Relaxed point defects in ScZrN2 (P4/mmm)

Each is one defect in a periodic cell, named by the atoms that it adds and removes. Nearby atoms may have rearranged, and its site needn't be the most stable one. Unless it was free, the lattice is the bulk crystal's, which may come from another functional.

Rh in place of one Sc atom (N34RhSc16Zr17, net moment 2 μB), relaxed in PBEsol:
68
Lattice="3.1897 0 8.9977 6.3795 -6.3795 -4.4989 9.5692 3.1897 0" pbc="T T T"
Rh 15.959 -3.19 -4.386
Zr 7.964 -4.791 -2.276
Zr 11.171 -4.78 -2.257
N 3.194 -3.189 -2.25
N 6.383 -3.202 -2.262
N 9.569 -3.192 -2.25
N 12.777 -3.188 -2.256
Zr 14.369 -1.608 -2.272
Zr 7.978 -1.592 -2.249
Zr 11.171 -1.588 -2.246
N 15.954 -3.188 -2.135
N 7.98 -4.781 0
N 11.167 -4.782 0.003
Sc 6.387 -3.192 -0.001
Sc 9.573 -3.188 0.003
Sc 12.763 -3.191 -0.002
Sc 15.954 -3.192 0.036
N 4.794 -1.596 -0.003
N 7.981 -1.602 -0.001
N 11.167 -1.602 0
N 14.358 -1.595 -0.005
Sc 3.166 0.003 -0.003
Sc 6.366 -0.014 0.002
Sc 9.572 0.026 -0.003
Sc 12.778 -0.016 0.002
N 7.908 1.521 -0.004
N 11.24 1.52 -0.009
N 4.789 1.597 0
Zr 4.785 -1.595 2.243
Zr 11.169 -1.593 2.248
N 3.177 0.002 2.237
N 6.386 0.008 2.246
N 9.574 0.016 2.241
N 12.757 0.008 2.246
Zr 7.989 1.608 2.23
Zr 11.156 1.605 2.225
Zr 7.991 -4.789 2.274
Zr 11.157 -4.794 2.267
N 6.387 -3.192 2.252
N 9.572 -3.199 2.257
N 12.761 -3.192 2.252
N 15.966 -3.187 2.255
Zr 7.977 -1.593 2.251
Zr 14.36 -1.59 2.259
N 7.907 -4.707 4.494
N 11.238 -4.707 4.491
Sc 6.368 -3.169 4.499
Sc 9.574 -3.211 4.498
Sc 12.779 -3.172 4.498
Sc 15.979 -3.189 4.497
N 4.787 -1.589 4.503
N 7.979 -1.584 4.499
N 11.164 -1.584 4.501
N 14.352 -1.589 4.501
Sc 3.193 0.006 4.464
Sc 6.382 0.005 4.502
Sc 9.573 0.002 4.498
Sc 12.758 0.007 4.502
N 7.977 1.595 4.494
N 11.168 1.595 4.497
Zr 7.975 -1.597 6.745
N 3.191 0.003 6.652
N 9.576 0.006 6.748
Zr 4.776 -1.577 6.769
N 6.37 0.002 6.754
N 12.762 0.015 6.76
Zr 7.974 1.594 6.757
Zr 11.182 1.605 6.774

Rh in place of one Zr atom (N34RhSc17Zr16), relaxed in PBEsol:
68
Lattice="3.1897 0 8.9977 6.3795 -6.3795 -4.4989 9.5692 3.1897 0" pbc="T T T"
Sc 6.399 -6.367 -4.477
N 11.151 -4.782 -4.49
Zr 11.191 -1.566 -2.25
Zr 14.362 -1.598 -2.251
Rh 7.978 -4.783 -2.248
Zr 11.163 -4.778 -2.246
N 3.205 -3.192 -2.246
N 6.395 -3.193 -2.249
N 9.569 -3.194 -2.248
N 12.763 -3.188 -2.248
N 15.957 -3.181 -2.248
Zr 7.983 -1.601 -2.247
N 7.98 -4.782 0.012
N 11.152 -4.783 0.009
Sc 6.398 -3.206 -0.022
Sc 9.557 -3.198 -0.019
Sc 12.767 -3.185 -0.002
Sc 15.965 -3.172 -0.019
N 4.788 -1.593 0.001
N 7.979 -1.61 -0.006
N 11.165 -1.596 -0.004
N 14.374 -1.593 -0.006
Sc 3.178 0.021 0.025
Sc 6.378 -0.004 -0.004
Sc 9.573 0.002 0.001
Sc 12.767 0.008 0.006
N 7.981 1.6 0.007
N 11.166 1.614 0.009
Zr 11.18 -4.785 2.23
N 6.382 -3.189 2.243
N 15.962 -3.184 2.245
Zr 14.349 -1.598 2.249
N 6.372 0.007 2.249
N 9.581 0.013 2.249
Zr 11.163 1.605 2.25
Zr 7.965 -4.78 2.271
N 9.578 -3.205 2.251
N 12.753 -3.191 2.257
Zr 4.817 -1.612 2.251
Zr 7.982 -1.581 2.251
Zr 11.165 -1.588 2.252
N 3.182 0.008 2.251
N 12.763 0.018 2.251
Zr 7.955 1.57 2.253
N 7.994 -4.782 4.493
N 11.166 -4.783 4.49
Sc 6.386 -3.183 4.502
Sc 9.588 -3.198 4.52
Sc 12.75 -3.203 4.52
Sc 15.948 -3.19 4.504
N 4.782 -1.585 4.493
N 7.984 -1.6 4.508
N 11.166 -1.606 4.504
N 14.357 -1.598 4.508
Sc 3.178 0.012 4.48
Sc 6.381 -0.002 4.498
Sc 9.57 0.002 4.504
Sc 12.765 0.002 4.496
N 7.979 1.602 4.492
N 11.169 1.61 4.496
Zr 4.785 -1.604 6.749
Zr 7.949 -1.573 6.749
N 3.188 0.019 6.749
N 9.572 -0.014 6.75
Zr 11.17 1.593 6.748
N 6.384 0.003 6.757
N 12.755 -0.009 6.751
Zr 7.987 1.602 6.752

Rh in place of one N atom (N33RhSc17Zr17), relaxed in PBEsol:
68
Lattice="3.1897 0 8.9977 6.3795 -6.3795 -4.4989 9.5692 3.1897 0" pbc="T T T"
Zr 11.154 -4.786 -2.264
N 12.761 -3.187 -2.256
Zr 7.974 -1.603 -2.251
N 3.194 -3.188 -2.247
N 6.37 -3.179 -2.217
N 9.584 -3.168 -2.228
N 15.93 -3.209 -2.215
Zr 11.174 -1.583 -2.232
Zr 14.366 -1.594 -2.247
Zr 7.97 -4.785 -2.062
N 11.166 -4.78 -0.056
Sc 6.369 -3.181 0.019
Sc 9.572 -3.159 -0.002
Sc 12.773 -3.175 -0.018
Sc 15.935 -3.205 0.018
N 4.804 -1.622 0.008
N 7.975 -1.591 -0.004
N 11.171 -1.592 0.002
N 14.356 -1.595 -0.001
Sc 3.306 -0.121 0.001
Sc 6.394 -0.001 -0.004
Sc 9.574 -0.016 -0.001
Sc 12.753 -0.02 0.002
N 11.164 1.542 0.001
N 7.957 1.566 0
Sc 9.455 3.066 0.001
N 7.973 -4.789 0.056
Zr 11.168 -4.784 2.062
N 9.555 -3.169 2.227
N 12.777 -3.17 2.215
Zr 7.966 -1.588 2.232
Zr 11.164 -1.601 2.249
Zr 14.363 -1.586 2.231
N 6.372 0 2.242
N 9.567 0.001 2.246
Zr 11.164 1.601 2.25
Zr 7.984 -4.784 2.264
N 6.387 -3.19 2.257
N 15.947 -3.192 2.256
Zr 4.793 -1.602 2.267
N 3.204 -0.021 2.272
N 12.761 -0.001 2.253
Zr 7.965 1.586 2.268
N 7.928 -4.783 4.509
Rh 11.164 -4.785 4.499
Sc 6.365 -3.189 4.503
Sc 15.949 -3.19 4.499
Sc 9.453 -3.069 4.498
Sc 12.873 -3.066 4.498
N 4.784 -1.599 4.503
N 7.955 -1.568 4.491
N 14.372 -1.566 4.499
N 11.164 -1.542 4.498
Sc 3.187 -0.031 4.501
Sc 6.39 -0.008 4.48
Sc 9.575 0.02 4.497
Sc 12.754 0.016 4.5
N 7.972 1.595 4.5
N 11.157 1.592 4.497
Zr 7.974 -1.595 6.748
N 3.175 -0.022 6.726
N 6.389 -0.011 6.715
N 9.565 -0.002 6.746
N 12.759 0 6.748
Zr 7.962 1.594 6.746
Zr 11.154 1.583 6.731
Zr 4.785 -1.587 6.75
N 8.02 1.593 8.987
